Relaxed point defects in SiC (P3m1)

Each is one defect in a periodic cell, named by the atoms that it adds and removes. Nearby atoms may have rearranged, and its site needn't be the most stable one. Unless it was free, the lattice is the bulk crystal's, which may come from another functional.

One interstitial P atom (C90PSi90, charge -1), loosely relaxed in r2SCAN:
181
Lattice="9.2341 0 0 4.6171 7.997 0 0 0 25.182" pbc="T T T"
Si 7.665 2.649 0.011
Si 9.211 5.288 0.034
Si 7.683 7.968 0.011
Si 10.708 7.947 0.08
C 4.606 2.652 1.894
C 7.677 2.655 1.904
C 10.765 2.654 1.894
C 6.143 5.319 1.895
C 9.215 5.306 1.921
C 12.301 5.321 1.896
C 7.681 7.977 1.903
C 10.736 7.968 1.948
C 13.837 7.991 1.878
Si 3.069 1.765 2.518
Si 6.142 1.763 2.529
Si 9.224 1.767 2.515
Si 4.606 4.434 2.517
Si 7.679 4.429 2.532
Si 10.766 4.431 2.525
Si 6.137 7.101 2.516
Si 9.209 7.084 2.549
Si 12.305 7.101 2.522
C 3.075 1.773 4.419
C 6.15 1.774 4.424
C 9.23 1.775 4.418
C 4.613 4.439 4.418
C 7.688 4.438 4.427
C 10.77 4.44 4.423
C 6.149 7.106 4.419
C 9.223 7.099 4.437
C 12.311 7.106 4.422
Si 4.61 2.661 5.037
Si 7.687 2.659 5.039
Si 10.768 2.66 5.036
Si 6.147 5.326 5.038
Si 9.226 5.322 5.045
Si 12.307 5.327 5.037
Si 7.685 7.991 5.041
Si 10.765 7.99 5.038
Si 13.844 7.993 5.038
C 4.61 2.662 6.926
C 7.69 2.661 6.928
C 10.767 2.662 6.927
C 6.149 5.329 6.927
C 9.228 5.325 6.931
C 12.306 5.328 6.926
C 7.686 7.994 6.929
C 10.767 7.993 6.927
C 13.845 7.994 6.928
Si 1.53 0.884 7.558
Si 4.609 0.883 7.555
Si 7.687 0.883 7.557
Si 3.07 3.549 7.556
Si 6.148 3.549 7.555
Si 9.226 3.547 7.558
Si 4.609 6.215 7.556
Si 7.687 6.214 7.557
Si 10.765 6.214 7.556
C 1.531 0.885 9.449
C 4.609 0.884 9.447
C 7.688 0.884 9.449
C 3.07 3.55 9.448
C 9.227 3.549 9.45
C 6.149 3.55 9.447
C 4.609 6.217 9.448
C 7.687 6.216 9.449
C 10.766 6.216 9.448
Si 3.074 0 10.072
Si 6.153 0 10.071
Si 9.23 0 10.074
Si 4.613 2.665 10.071
Si 7.691 2.665 10.072
Si 10.77 2.665 10.074
Si 6.152 5.331 10.072
Si 9.231 5.33 10.071
Si 12.309 5.33 10.072
C 0.003 0.006 11.956
C 3.081 0.005 11.953
C 6.161 0.007 11.952
C 1.543 2.671 11.956
C 4.621 2.672 11.953
C 7.699 2.672 11.955
C 3.083 5.337 11.954
C 6.158 5.338 11.954
C 9.238 5.337 11.952
Si 3.087 1.786 12.589
Si 6.162 1.787 12.59
Si 9.241 1.786 12.592
Si 4.624 4.451 12.593
Si 7.7 4.453 12.589
Si 10.782 4.452 12.589
Si 6.162 7.117 12.593
Si 9.243 7.118 12.584
Si 12.319 7.116 12.592
C 3.095 1.792 14.475
C 6.171 1.794 14.477
C 9.25 1.794 14.479
C 4.632 4.458 14.482
C 7.709 4.463 14.473
C 10.791 4.46 14.473
C 6.171 7.125 14.481
C 9.253 7.127 14.463
C 12.328 7.123 14.479
Si 0.011 0.014 15.114
Si 3.099 0.011 15.1
Si 6.169 0.013 15.106
Si 1.556 2.681 15.106
Si 4.63 2.678 15.115
Si 7.707 2.684 15.104
Si 3.091 5.345 15.116
Si 6.168 5.346 15.115
Si 9.249 5.352 15.095
C 0.013 0.017 16.993
C 3.104 0.007 16.971
C 6.17 0.013 16.982
C 1.558 2.68 16.982
C 4.631 2.678 16.999
C 7.709 2.694 16.977
C 3.093 5.344 16.999
C 6.168 5.349 16.998
C 9.252 5.356 16.961
Si 1.571 0.89 17.602
Si 4.633 0.893 17.626
Si 7.697 0.916 17.612
Si 3.089 3.565 17.638
Si 6.167 3.568 17.632
Si 9.25 3.588 17.591
Si 4.626 6.236 17.642
Si 7.715 6.229 17.62
Si 10.784 6.234 17.627
C 9.256 3.608 19.445
C 1.596 0.88 19.454
C 4.636 0.887 19.509
C 7.697 0.948 19.483
C 3.089 3.562 19.527
C 6.161 3.569 19.518
C 4.626 6.232 19.526
C 7.714 6.222 19.498
C 10.796 6.241 19.5
Si 9.331 1.836 20.041
Si 6.163 1.784 20.139
Si 7.713 4.44 20.133
Si 9.251 7.098 20.144
Si 3.1 1.776 20.152
Si 4.623 4.46 20.162
Si 10.778 4.465 20.151
Si 6.171 7.12 20.158
Si 12.338 7.154 20.179
C 9.716 2.038 21.83
P 8.913 0.496 21.93
C 3.167 1.779 22.049
C 6.062 1.79 22.038
C 7.719 4.367 22.04
C 6.326 7.031 22.035
C 9.235 7.077 22.05
C 10.771 4.433 22.052
C 4.63 4.469 22.051
C 12.146 6.882 22.066
Si 1.707 0.869 22.688
Si 4.603 0.86 22.672
Si 6.151 3.548 22.663
Si 3.095 3.564 22.653
Si 9.281 3.551 22.667
Si 7.765 6.145 22.67
Si 10.689 6.128 22.716
Si 4.649 6.28 22.674
Si 7.199 0.656 22.891
C 1.544 0.878 24.565
C 4.595 0.861 24.578
C 3.069 3.544 24.555
C 6.14 3.54 24.559
C 9.215 3.509 24.568
C 4.605 6.21 24.563
C 7.695 6.183 24.573
C 10.729 6.177 24.611
C 7.598 0.851 24.681
Si 13.831 7.991 25.132
Si 1.538 2.65 25.178
Si 4.602 2.65 25.177
Si 6.141 5.32 25.178
Si 12.302 5.32 25.178

One interstitial P atom (C90PSi90, charge +1), loosely relaxed in r2SCAN:
181
Lattice="9.2341 0 0 4.6171 7.997 0 0 0 25.182" pbc="T T T"
Si 4.605 2.65 0.01
Si 10.761 2.65 0.009
Si 7.683 2.65 0.009
Si 6.145 5.316 0.01
Si 9.224 5.317 0.011
Si 12.299 5.316 0.01
Si 7.684 7.982 0.01
Si 10.761 7.982 0.01
Si 13.839 7.981 0.008
C 1.539 2.658 1.895
C 4.616 2.658 1.896
C 7.694 2.658 1.895
C 3.076 5.324 1.896
C 6.155 5.324 1.896
C 9.235 5.324 1.897
C 4.616 7.989 1.894
C 7.695 7.99 1.896
C 10.772 7.989 1.898
Si 3.081 1.773 2.52
Si 6.16 1.773 2.521
Si 9.238 1.773 2.518
Si 4.619 4.438 2.519
Si 7.699 4.438 2.519
Si 10.777 4.438 2.521
Si 6.159 7.106 2.518
Si 9.237 7.104 2.522
Si 12.316 7.104 2.521
C 3.093 1.783 4.415
C 6.172 1.783 4.417
C 9.25 1.782 4.413
C 4.631 4.447 4.412
C 7.71 4.447 4.413
C 10.789 4.448 4.416
C 6.17 7.115 4.412
C 9.248 7.113 4.419
C 12.328 7.114 4.417
Si 0.015 0.006 5.028
Si 3.089 0.005 5.027
Si 6.17 0.004 5.028
Si 1.553 2.669 5.027
Si 4.63 2.67 5.028
Si 7.712 2.669 5.027
Si 3.092 5.334 5.029
Si 6.168 5.335 5.02
Si 9.248 5.332 5.028
C 0.02 0.012 6.923
C 3.094 0.01 6.921
C 6.176 0.008 6.918
C 1.56 2.674 6.922
C 4.637 2.675 6.923
C 7.722 2.671 6.921
C 3.098 5.339 6.924
C 6.173 5.339 6.905
C 9.255 5.334 6.921
Si 1.555 0.902 7.546
Si 4.637 0.892 7.536
Si 7.712 0.894 7.545
Si 3.094 3.56 7.541
Si 6.184 3.564 7.527
Si 9.259 3.556 7.547
Si 4.641 6.23 7.534
Si 7.709 6.222 7.523
Si 10.79 6.229 7.539
C 4.638 0.895 9.432
C 7.713 0.895 9.448
C 6.2 3.569 9.415
C 4.65 6.238 9.429
C 7.71 6.22 9.407
C 10.792 6.231 9.438
C 1.561 0.906 9.467
C 3.105 3.566 9.454
C 9.27 3.558 9.469
Si 4.675 2.687 10.01
Si 6.185 5.341 10.044
Si 3.118 5.362 10.027
Si 9.244 5.355 10.032
Si 7.722 7.984 10.023
Si 0.019 0.015 10.066
Si 6.176 0.011 10.064
Si 1.58 2.682 10.071
Si 7.723 2.672 10.061
C 4.708 2.705 11.869
C 6.188 5.345 11.937
C 3.136 5.381 11.899
C 9.225 5.369 11.914
C 7.719 7.961 11.895
C 0.027 0.022 11.962
C 6.174 0.013 11.963
C 7.733 2.681 11.956
C 1.608 2.695 12.14
Si 3.301 1.692 12.442
Si 10.797 4.646 12.485
Si 6.201 1.794 12.592
Si 9.207 1.764 12.634
Si 4.658 4.464 12.556
Si 7.717 4.456 12.589
Si 6.176 7.114 12.582
Si 9.249 7.127 12.608
Si 12.338 7.136 12.596
Si 2.052 2.923 14.12
C 3.438 1.709 14.246
C 10.831 4.643 14.344
C 9.03 1.678 14.536
C 6.202 1.778 14.482
C 7.717 4.439 14.488
C 4.644 4.455 14.465
C 6.142 7.104 14.466
C 9.207 7.116 14.501
C 12.301 7.098 14.487
Si 3.007 0.065 15.14
Si 4.72 2.673 15.093
Si 6.175 5.341 15.113
Si 9.235 5.333 15.115
Si 3.112 5.367 15.11
Si 10.758 7.991 15.116
Si 7.643 2.679 15.159
Si 4.576 7.914 15.151
P 1.223 1.895 15.627
C 4.573 2.641 16.98
C 7.644 2.651 17.037
C 6.132 5.313 17.005
C 9.216 5.3 17.003
C 12.278 5.292 16.991
C 7.681 7.977 17.042
C 10.747 7.976 17.006
C 13.797 7.94 17.052
C 10.652 2.624 17.221
Si 4.592 0.862 17.646
Si 3.033 3.521 17.636
Si 7.674 6.195 17.643
Si 10.746 6.195 17.638
Si 1.503 0.786 17.743
Si 7.651 0.858 17.661
Si 6.104 3.536 17.653
Si 9.14 3.559 17.713
Si 4.578 6.167 17.661
C 4.586 0.864 19.529
C 7.66 0.861 19.54
C 3.035 3.516 19.522
C 6.112 3.528 19.535
C 4.582 6.176 19.541
C 7.662 6.187 19.531
C 10.742 6.19 19.522
C 1.501 0.828 19.592
C 9.177 3.536 19.573
Si 3.043 1.738 20.175
Si 6.119 1.748 20.171
Si 9.193 1.744 20.187
Si 4.571 4.403 20.174
Si 7.645 4.417 20.189
Si 10.732 4.413 20.17
Si 6.12 7.055 20.194
Si 9.201 7.078 20.163
Si 12.277 7.076 20.168
C 3.048 1.747 22.061
C 6.125 1.748 22.059
C 9.201 1.747 22.069
C 4.581 4.408 22.061
C 7.657 4.415 22.07
C 10.743 4.413 22.059
C 6.125 7.067 22.074
C 9.203 7.078 22.055
C 12.282 7.078 22.058
Si 1.512 0.859 22.685
Si 4.591 0.862 22.684
Si 7.667 0.862 22.687
Si 3.049 3.526 22.687
Si 6.126 3.527 22.69
Si 9.205 3.528 22.686
Si 4.588 6.188 22.689
Si 7.669 6.192 22.693
Si 10.747 6.194 22.683
C 1.524 0.869 24.569
C 4.602 0.869 24.568
C 7.678 0.869 24.57
C 3.061 3.535 24.57
C 6.139 3.535 24.571
C 9.218 3.537 24.57
C 4.599 6.199 24.571
C 7.682 6.202 24.574
C 10.757 6.202 24.568

One interstitial P atom (C90PSi90, charge +3), loosely relaxed in r2SCAN:
181
Lattice="9.2341 0 0 4.6171 7.997 0 0 0 25.182" pbc="T T T"
Si 1.538 2.663 0.003
Si 4.615 2.664 0.003
Si 7.696 2.663 0.003
Si 3.077 5.33 0.006
Si 6.155 5.332 0.002
Si 9.234 5.33 0.005
Si 4.617 7.996 0.003
Si 7.694 7.996 0.002
Si 10.773 7.995 0.006
C 0.002 0.001 1.883
C 3.081 0.001 1.883
C 6.158 0.001 1.886
C 1.542 2.667 1.883
C 4.62 2.667 1.884
C 7.698 2.667 1.883
C 3.08 5.333 1.886
C 6.159 5.333 1.883
C 9.237 5.333 1.886
Si 3.083 1.78 2.505
Si 6.161 1.78 2.506
Si 9.24 1.78 2.504
Si 4.622 4.446 2.506
Si 7.7 4.446 2.506
Si 10.778 4.445 2.507
Si 6.161 7.113 2.504
Si 9.238 7.112 2.507
Si 12.318 7.112 2.507
C 3.086 1.783 4.401
C 6.164 1.783 4.402
C 9.242 1.783 4.4
C 4.624 4.449 4.402
C 7.703 4.449 4.402
C 10.781 4.449 4.403
C 6.164 7.114 4.4
C 9.242 7.114 4.404
C 12.32 7.115 4.403
Si 0.005 0.004 5.004
Si 3.082 0.004 5.004
Si 6.161 0.003 5.007
Si 1.544 2.668 5.004
Si 4.622 2.669 5.004
Si 7.701 2.669 5.004
Si 3.082 5.335 5.006
Si 6.161 5.335 5.003
Si 9.239 5.335 5.007
C 0.001 0 6.906
C 3.081 0 6.906
C 1.541 2.668 6.907
C 4.62 2.667 6.905
C 7.697 2.667 6.904
C 3.079 5.333 6.908
C 6.158 5.332 6.903
C 9.237 5.333 6.908
C 10.775 7.996 6.908
Si 1.539 0.887 7.503
Si 4.619 0.888 7.507
Si 7.692 0.888 7.506
Si 3.079 3.555 7.507
Si 6.156 3.553 7.502
Si 9.231 3.555 7.507
Si 4.616 6.216 7.506
Si 7.695 6.216 7.507
Si 10.772 6.218 7.518
C 1.535 0.885 9.422
C 4.619 0.888 9.423
C 7.686 0.887 9.423
C 3.08 3.553 9.423
C 6.153 3.551 9.413
C 9.224 3.553 9.423
C 4.613 6.21 9.423
C 7.69 6.209 9.423
C 10.769 6.215 9.436
Si 4.624 2.669 10.003
Si 7.685 2.668 10.002
Si 10.772 2.675 9.984
Si 3.076 5.33 10.028
Si 6.154 5.321 10.002
Si 9.233 5.33 10.026
Si 7.703 7.99 9.984
Si 10.772 7.994 10.028
Si 13.842 7.991 9.984
C 6.158 0.001 11.949
C 4.641 2.679 11.93
C 7.675 2.675 11.929
C 10.777 2.706 11.906
C 3.081 5.332 11.949
C 6.155 5.311 11.928
C 9.233 5.331 11.949
C 7.731 7.981 11.907
C 13.822 7.981 11.911
Si 3.116 1.8 12.421
Si 9.206 1.802 12.417
Si 6.162 7.074 12.42
Si 6.16 1.776 12.554
Si 4.617 4.448 12.554
Si 7.703 4.448 12.554
Si 10.777 4.464 12.554
Si 9.253 7.104 12.554
Si 12.302 7.104 12.556
P 1.539 0.891 13.878
C 3.032 1.752 14.483
C 6.163 1.776 14.474
C 9.289 1.751 14.494
C 4.617 4.451 14.474
C 7.71 4.452 14.472
C 10.781 4.478 14.476
C 9.267 7.101 14.476
C 12.298 7.101 14.477
C 6.16 7.169 14.495
Si 6.162 0.003 15.135
Si 3.083 5.336 15.135
Si 9.239 5.336 15.135
Si 4.664 2.693 15.151
Si 7.654 2.692 15.151
Si 6.159 5.282 15.151
Si 10.777 2.835 15.255
Si 7.839 7.916 15.254
Si 13.719 7.919 15.255
C 6.159 0.002 17.008
C 4.614 2.663 17.009
C 7.702 2.662 17.008
C 3.081 5.332 17.009
C 6.157 5.338 17.008
C 9.235 5.332 17.007
C 10.774 2.676 17.058
C 7.705 7.992 17.057
C 13.847 7.994 17.058
Si 1.539 0.887 17.685
Si 4.636 0.891 17.685
Si 7.676 0.892 17.686
Si 3.091 3.567 17.685
Si 6.155 3.552 17.667
Si 9.219 3.567 17.685
Si 4.612 6.2 17.686
Si 7.699 6.199 17.685
Si 10.773 6.219 17.663
C 1.536 0.885 19.532
C 4.617 0.886 19.535
C 7.689 0.885 19.536
C 3.077 3.553 19.535
C 6.153 3.55 19.527
C 9.229 3.553 19.535
C 4.613 6.212 19.536
C 7.693 6.213 19.535
C 10.77 6.216 19.524
Si 3.075 1.772 20.182
Si 6.15 1.772 20.187
Si 9.227 1.772 20.182
Si 4.613 4.436 20.187
Si 7.688 4.436 20.185
Si 10.768 4.44 20.183
Si 6.15 7.1 20.181
Si 9.232 7.101 20.183
Si 12.304 7.101 20.184
C 3.069 1.768 22.05
C 9.226 1.768 22.05
C 6.148 7.1 22.049
C 6.148 1.77 22.055
C 4.61 4.433 22.055
C 7.685 4.433 22.053
C 10.764 4.434 22.053
C 9.225 7.1 22.052
C 12.303 7.1 22.054
Si 1.533 0.882 22.687
Si 4.61 0.883 22.688
Si 7.69 0.883 22.688
Si 3.072 3.547 22.688
Si 6.151 3.548 22.693
Si 9.227 3.547 22.688
Si 4.613 6.214 22.688
Si 7.688 6.214 22.688
Si 10.767 6.213 22.688
C 1.536 0.885 24.557
C 4.615 0.883 24.559
C 7.691 0.883 24.559
C 3.074 3.551 24.559
C 6.153 3.55 24.563
C 9.232 3.552 24.559
C 4.612 6.216 24.559
C 7.693 6.216 24.559
C 10.77 6.216 24.559

One interstitial P atom (C90PSi90, charge -2, atomic moments summing to 0.2 μB), loosely relaxed in r2SCAN:
181
Lattice="9.2341 0 0 4.6171 7.997 0 0 0 25.182" pbc="T T T"
Si 7.674 2.648 0.014
Si 6.144 5.321 -0.001
Si 9.209 5.285 0.032
Si 7.679 7.967 0.012
Si 10.708 7.947 0.062
C 4.607 2.653 1.897
C 7.677 2.655 1.909
C 10.765 2.653 1.896
C 6.143 5.319 1.898
C 9.214 5.306 1.923
C 12.303 5.319 1.897
C 7.682 7.975 1.908
C 10.738 7.969 1.941
C 13.838 7.987 1.884
Si 3.071 1.765 2.512
Si 6.145 1.764 2.526
Si 9.222 1.765 2.505
Si 4.61 4.435 2.516
Si 7.676 4.428 2.527
Si 10.767 4.432 2.519
Si 6.135 7.099 2.511
Si 9.213 7.086 2.543
Si 12.306 7.101 2.518
C 3.078 1.778 4.418
C 6.153 1.779 4.426
C 9.233 1.78 4.416
C 4.616 4.444 4.421
C 7.69 4.445 4.429
C 10.773 4.445 4.423
C 6.153 7.112 4.42
C 9.226 7.105 4.437
C 12.312 7.11 4.422
Si 9.229 0.001 5.032
Si 4.613 2.666 5.035
Si 7.69 2.664 5.034
Si 10.77 2.665 5.031
Si 6.15 5.332 5.034
Si 9.229 5.327 5.04
Si 12.31 5.332 5.034
Si 7.688 7.996 5.037
Si 10.768 7.995 5.035
C 9.23 -0.001 6.926
C 4.611 2.664 6.927
C 7.691 2.663 6.927
C 10.769 2.663 6.926
C 6.151 5.33 6.927
C 9.23 5.326 6.931
C 12.307 5.33 6.927
C 7.689 7.995 6.929
C 10.768 7.995 6.928
Si 1.532 0.885 7.555
Si 4.61 0.884 7.554
Si 7.689 0.885 7.553
Si 9.228 3.548 7.555
Si 3.071 3.55 7.554
Si 6.15 3.55 7.552
Si 4.61 6.217 7.553
Si 7.688 6.215 7.554
Si 10.767 6.215 7.555
C 1.532 0.882 9.448
C 4.611 0.881 9.448
C 7.689 0.882 9.446
C 3.072 3.547 9.448
C 6.15 3.547 9.446
C 9.228 3.546 9.448
C 4.61 6.214 9.447
C 7.689 6.213 9.448
C 10.767 6.213 9.448
Si 4.615 2.663 10.071
Si 7.693 2.663 10.072
Si 10.77 2.662 10.073
Si 3.076 5.328 10.071
Si 6.153 5.329 10.071
Si 9.231 5.327 10.071
Si 7.691 7.994 10.071
Si 10.772 7.994 10.071
Si 13.848 7.995 10.072
C 0.004 0.007 11.954
C 3.082 0.008 11.952
C 6.162 0.008 11.951
C 1.544 2.673 11.954
C 4.622 2.673 11.953
C 7.699 2.673 11.954
C 3.083 5.338 11.953
C 6.158 5.339 11.953
C 9.239 5.339 11.951
Si 3.087 1.788 12.591
Si 6.163 1.788 12.591
Si 9.241 1.788 12.591
Si 4.624 4.453 12.594
Si 7.701 4.455 12.588
Si 10.782 4.454 12.59
Si 6.163 7.119 12.59
Si 9.243 7.121 12.585
Si 12.32 7.118 12.592
C 3.095 1.796 14.475
C 6.171 1.797 14.477
C 9.251 1.798 14.477
C 4.632 4.462 14.481
C 7.709 4.467 14.47
C 10.79 4.463 14.473
C 6.171 7.128 14.476
C 9.253 7.13 14.462
C 12.328 7.127 14.477
Si 0.011 0.017 15.116
Si 3.098 0.013 15.103
Si 6.169 0.016 15.109
Si 1.556 2.684 15.11
Si 4.63 2.682 15.119
Si 7.707 2.687 15.107
Si 3.092 5.348 15.12
Si 6.167 5.349 15.117
Si 9.248 5.355 15.098
C 0.011 0.019 16.991
C 3.103 0.008 16.97
C 6.169 0.014 16.981
C 1.558 2.681 16.982
C 4.63 2.679 17
C 7.709 2.694 16.976
C 3.093 5.346 16.998
C 6.167 5.349 16.994
C 9.251 5.358 16.96
Si 1.568 0.89 17.606
Si 4.631 0.893 17.631
Si 7.697 0.917 17.617
Si 3.088 3.566 17.643
Si 6.168 3.57 17.633
Si 9.248 3.589 17.596
Si 4.627 6.239 17.642
Si 7.712 6.229 17.624
Si 10.783 6.234 17.631
C 9.255 3.607 19.446
C 1.594 0.881 19.455
C 4.633 0.885 19.508
C 7.695 0.947 19.483
C 3.089 3.559 19.529
C 6.159 3.568 19.516
C 4.624 6.231 19.522
C 7.709 6.221 19.497
C 10.795 6.239 19.499
Si 9.329 1.834 20.045
Si 6.159 1.78 20.145
Si 7.711 4.438 20.135
Si 9.249 7.095 20.146
Si 3.098 1.772 20.159
Si 4.622 4.459 20.167
Si 10.778 4.464 20.156
Si 6.166 7.119 20.16
Si 12.336 7.152 20.184
C 9.716 2.04 21.827
P 8.894 0.507 21.941
C 6.057 1.787 22.032
C 7.715 4.36 22.04
C 6.32 7.022 22.034
C 9.23 7.067 22.045
C 3.169 1.768 22.053
C 10.771 4.431 22.054
C 4.631 4.461 22.057
C 12.151 6.866 22.055
Si 4.609 0.849 22.681
Si 1.7 0.86 22.686
Si 6.149 3.537 22.668
Si 3.095 3.556 22.657
Si 9.28 3.551 22.667
Si 7.761 6.139 22.67
Si 10.689 6.13 22.72
Si 4.642 6.275 22.674
Si 7.17 0.633 22.901
C 1.544 0.877 24.562
C 4.587 0.863 24.586
C 3.069 3.542 24.557
C 6.142 3.536 24.565
C 9.217 3.51 24.565
C 4.605 6.212 24.566
C 7.694 6.182 24.573
C 10.729 6.171 24.613
C 7.606 0.855 24.685
Si 13.834 7.996 25.139
Si 1.536 2.647 25.176
Si 4.599 2.648 25.178
Si 12.301 5.317 25.176

One interstitial P atom (C90PSi90, atomic moments summing to 0.4 μB), loosely relaxed in r2SCAN:
181
Lattice="9.2341 0 0 4.6171 7.997 0 0 0 25.182" pbc="T T T"
Si 4.598 2.646 0.008
Si 7.677 2.646 0.006
Si 10.755 2.646 0.007
Si 6.138 5.312 0.009
Si 9.218 5.312 0.009
Si 12.293 5.311 0.008
Si 7.678 7.979 0.009
Si 10.755 7.978 0.007
Si 13.833 7.977 0.006
C 1.532 2.655 1.891
C 4.61 2.655 1.891
C 7.688 2.655 1.89
C 6.149 5.321 1.892
C 9.228 5.321 1.893
C 12.304 5.321 1.892
C 7.689 7.987 1.892
C 10.766 7.986 1.891
C 13.844 7.986 1.89
Si 3.075 1.77 2.519
Si 6.153 1.77 2.518
Si 9.232 1.77 2.517
Si 4.613 4.436 2.517
Si 7.693 4.435 2.518
Si 10.771 4.435 2.519
Si 6.153 7.102 2.518
Si 9.231 7.102 2.519
Si 12.309 7.101 2.518
C 3.088 1.78 4.408
C 6.166 1.78 4.408
C 9.245 1.779 4.407
C 4.626 4.445 4.407
C 7.705 4.444 4.408
C 10.784 4.445 4.409
C 6.165 7.112 4.407
C 9.244 7.111 4.41
C 12.322 7.111 4.409
Si 0.008 0.002 5.027
Si 3.086 0.002 5.026
Si 6.165 0.001 5.028
Si 1.547 2.667 5.027
Si 4.625 2.667 5.027
Si 7.705 2.665 5.026
Si 3.086 5.332 5.028
Si 6.163 5.332 5.022
Si 9.243 5.331 5.026
C 0.014 0.007 6.912
C 3.092 0.006 6.91
C 6.172 0.005 6.912
C 1.554 2.671 6.912
C 4.634 2.671 6.912
C 7.714 2.668 6.91
C 3.094 5.338 6.914
C 6.17 5.337 6.902
C 9.25 5.335 6.91
Si 1.551 0.894 7.541
Si 4.632 0.891 7.537
Si 7.708 0.892 7.545
Si 3.092 3.558 7.538
Si 6.178 3.561 7.53
Si 9.25 3.557 7.541
Si 4.635 6.227 7.536
Si 7.708 6.222 7.527
Si 10.786 6.226 7.54
C 1.555 0.897 9.434
C 4.635 0.894 9.427
C 7.711 0.894 9.442
C 3.1 3.562 9.429
C 6.191 3.566 9.414
C 9.257 3.559 9.435
C 4.643 6.233 9.426
C 7.712 6.223 9.408
C 10.79 6.228 9.432
Si 4.66 2.686 10.02
Si 3.111 5.349 10.034
Si 6.185 5.342 10.043
Si 9.246 5.346 10.038
Si 7.715 7.993 10.031
Si 0.022 0.014 10.064
Si 6.173 0.009 10.064
Si 1.564 2.675 10.056
Si 7.724 2.675 10.06
C 4.69 2.703 11.88
C 6.195 5.349 11.931
C 3.128 5.366 11.906
C 9.243 5.357 11.917
C 7.717 7.985 11.903
C 0.027 0.026 11.958
C 6.176 0.014 11.958
C 1.59 2.685 11.968
C 7.739 2.678 11.954
Si 3.196 1.763 12.46
Si 4.66 4.465 12.538
Si 10.806 4.524 12.494
Si 6.199 1.797 12.581
Si 9.275 1.801 12.608
Si 7.727 4.456 12.577
Si 6.181 7.123 12.571
Si 9.25 7.127 12.595
Si 12.34 7.131 12.585
C 3.454 1.695 14.249
C 10.827 4.68 14.333
C 4.651 4.46 14.449
C 9.089 1.718 14.519
C 6.235 1.783 14.476
C 7.722 4.448 14.485
C 6.152 7.11 14.464
C 9.219 7.124 14.501
C 12.322 7.132 14.48
Si 2.434 3.15 14.738
Si 6.151 0.002 15.107
Si 3.023 0.066 15.131
Si 4.76 2.658 15.103
Si 7.677 2.684 15.142
Si 6.183 5.347 15.106
Si 9.245 5.34 15.108
Si 12.354 5.422 15.118
Si 4.599 7.943 15.137
P 1.207 1.903 15.655
C 4.598 2.632 16.995
C 7.648 2.651 17.032
C 6.132 5.312 17.006
C 9.217 5.295 17.006
C 12.279 5.314 17.002
C 7.681 7.977 17.045
C 10.747 7.976 17.002
C 13.795 7.936 17.051
C 10.615 2.594 17.295
Si 4.595 0.859 17.645
Si 3.021 3.513 17.588
Si 7.675 6.194 17.64
Si 10.745 6.198 17.636
Si 1.495 0.778 17.75
Si 7.653 0.858 17.653
Si 6.112 3.534 17.653
Si 9.13 3.555 17.73
Si 4.578 6.17 17.662
C 4.585 0.859 19.532
C 7.659 0.859 19.538
C 3.032 3.513 19.508
C 6.112 3.527 19.539
C 4.582 6.173 19.545
C 7.659 6.183 19.535
C 10.739 6.189 19.525
C 1.499 0.814 19.607
C 9.166 3.539 19.592
Si 3.039 1.737 20.166
Si 6.117 1.746 20.166
Si 9.193 1.741 20.185
Si 4.564 4.396 20.164
Si 7.64 4.418 20.195
Si 10.731 4.409 20.162
Si 6.119 7.049 20.199
Si 9.196 7.075 20.161
Si 12.276 7.073 20.163
C 3.044 1.743 22.059
C 6.121 1.745 22.059
C 9.196 1.742 22.07
C 4.576 4.404 22.058
C 7.65 4.413 22.077
C 10.739 4.409 22.057
C 6.121 7.06 22.08
C 9.198 7.073 22.056
C 12.278 7.074 22.057
Si 1.508 0.854 22.681
Si 4.586 0.858 22.68
Si 7.663 0.858 22.683
Si 3.044 3.521 22.683
Si 6.119 3.523 22.687
Si 9.2 3.525 22.683
Si 4.583 6.182 22.687
Si 7.664 6.188 22.695
Si 10.743 6.189 22.678
C 1.518 0.865 24.567
C 4.596 0.866 24.565
C 7.672 0.865 24.567
C 3.055 3.531 24.567
C 6.132 3.531 24.569
C 9.213 3.533 24.568
C 4.593 6.195 24.569
C 7.676 6.198 24.575
C 10.752 6.197 24.565
